Relaxed surfaces of GdSc15Ba16O40 (Pm)

Miller indices refer to the conventional cell with roughly a = 12.0 Å, b = 8.0 Å, c = 11.9 Å, beta = 90.0°. A slab's termination, or an adsorbate's site, needn't be the most stable one. Unless it was free, the lattice is the bulk crystal's, which may come from another functional.

A (010) slab (32 Ba, 2 Gd, 80 O and 30 Sc atoms, net moment 14 μB), relaxed in r2SCAN with the first 72 atoms held:
144
Lattice="11.8763 0 0 0.0002 11.9558 0 0 0 30.1601" pbc="T T F"
O 8.819 0.143 11.949
Sc 4.148 1.446 11.949
Sc 10.282 1.431 11.949
O 2.853 2.884 11.949
O 8.869 3.049 11.949
Sc 1.459 4.524 11.949
Sc 7.521 4.665 11.949
O 5.641 5.332 11.949
O 2.767 5.905 11.949
O 11.732 5.895 11.949
O 8.773 6.219 11.949
Gd 4.515 7.33 11.949
Sc 10.316 7.425 11.949
O 2.787 8.858 11.949
O 6.006 9.08 11.949
O 9.076 9.146 11.949
Sc 7.568 10.416 11.949
Sc 1.551 10.499 11.949
O 3.028 11.811 11.949
O 11.854 11.954 11.949
O 4.853 1.352 13.843
Ba 1.44 1.41 13.991
Ba 7.578 1.603 14.011
O 10.678 1.808 13.963
O 1.121 4.11 13.998
Ba 4.457 4.44 14.015
O 7.309 4.556 14.007
Ba 10.333 4.565 13.974
Ba 1.472 7.393 13.97
Ba 7.466 7.575 14.009
O 10.694 7.813 13.978
O 1.175 10.185 13.999
Ba 4.504 10.344 13.962
Ba 10.392 10.567 13.979
O 7.171 10.822 13.982
O 4.874 7.119 14.161
O 0.091 0.093 15.999
O 8.863 0.132 15.999
Sc 10.352 1.415 15.999
Sc 4.401 1.625 15.999
O 2.876 2.84 15.999
O 5.976 2.939 15.999
O 9.095 3.078 15.999
Sc 7.579 4.333 15.999
Sc 1.54 4.562 15.999
O 2.996 5.881 15.999
O 11.837 5.963 15.999
O 8.788 6.115 15.999
Sc 10.302 7.38 15.999
Sc 4.325 7.597 15.999
O 2.815 8.871 15.999
O 5.888 9.118 15.999
O 8.985 9.074 15.999
Sc 7.526 10.4 15.999
Sc 1.644 10.579 15.999
O 3.213 11.834 15.999
O 4.874 7.119 17.836
Ba 1.44 1.41 18.006
Ba 7.578 1.603 17.986
O 10.678 1.808 18.035
O 1.121 4.11 18
Ba 4.457 4.44 17.983
O 7.309 4.556 17.99
Ba 10.333 4.565 18.023
Ba 1.472 7.393 18.028
Ba 7.466 7.575 17.988
O 10.694 7.813 18.02
O 1.175 10.185 17.998
Ba 4.504 10.344 18.036
Ba 10.392 10.567 18.019
O 7.171 10.822 18.015
O 4.853 1.352 18.154
O 5.97 2.956 7.746
O 5.933 9.053 7.716
O 0.091 0.063 7.807
O 9.171 2.922 7.838
O 11.855 5.96 7.83
Sc 4.256 7.801 7.829
Sc 10.266 1.205 7.932
Sc 7.659 4.136 7.921
O 2.799 9.067 7.932
Sc 7.627 10.19 7.946
O 8.797 11.898 7.943
O 2.829 3.044 8.037
Sc 1.64 4.762 8.015
O 8.723 5.928 8.034
O 3.086 6.058 7.967
Sc 10.217 7.177 8.015
O 9.071 8.898 7.981
Sc 4.327 1.825 8.118
Sc 1.725 10.791 8.061
O 3.225 0.088 8.234
O 4.754 7.392 9.684
Ba 7.583 1.504 9.813
Ba 4.52 4.56 9.791
Ba 7.417 7.522 9.819
Ba 1.399 1.514 9.854
O 10.608 1.669 9.884
O 1.134 4.238 9.898
O 7.317 4.358 9.857
Ba 10.345 4.482 9.864
Ba 1.499 7.475 9.87
O 10.672 7.686 9.915
O 1.183 10.255 9.909
Ba 4.545 10.326 9.886
Ba 10.397 10.482 9.86
O 7.22 10.629 9.874
O 4.928 1.55 10.1
O 8.953 0.082 20.001
Sc 4.392 1.567 20.005
Sc 1.507 4.484 20.048
O 0.029 6.037 20.045
O 8.874 6.047 20.042
Sc 10.301 7.393 20.044
O 2.755 8.852 20.011
Sc 7.525 10.485 20.044
O 0.209 0.196 20.058
Sc 10.36 1.424 20.055
O 2.895 2.814 20.1
O 9.105 3.092 20.101
Sc 7.481 4.436 20.098
Gd 4.488 7.407 20.063
O 5.983 9.119 20.073
O 9.018 9.127 20.107
Sc 1.697 10.589 20.086
O 5.958 5.75 20.215
O 2.951 5.775 20.23
O 3.349 11.784 20.439
O 5.986 2.694 20.551
O 0.859 3.879 21.835
O 6.826 11.248 21.812
Ba 1.373 7.496 21.941
O 1.026 10.069 21.885
Ba 4.738 4.65 22.029
Ba 10.311 4.569 22.003
Ba 7.437 7.212 21.972
O 10.652 7.755 22.012
Ba 10.451 10.415 21.978
Ba 1.197 1.464 22.092
O 10.533 1.558 22.119
Ba 7.831 1.656 22.089
Ba 4.641 10.074 22.092
O 7.542 4.603 22.251
O 4.756 7.429 22.347
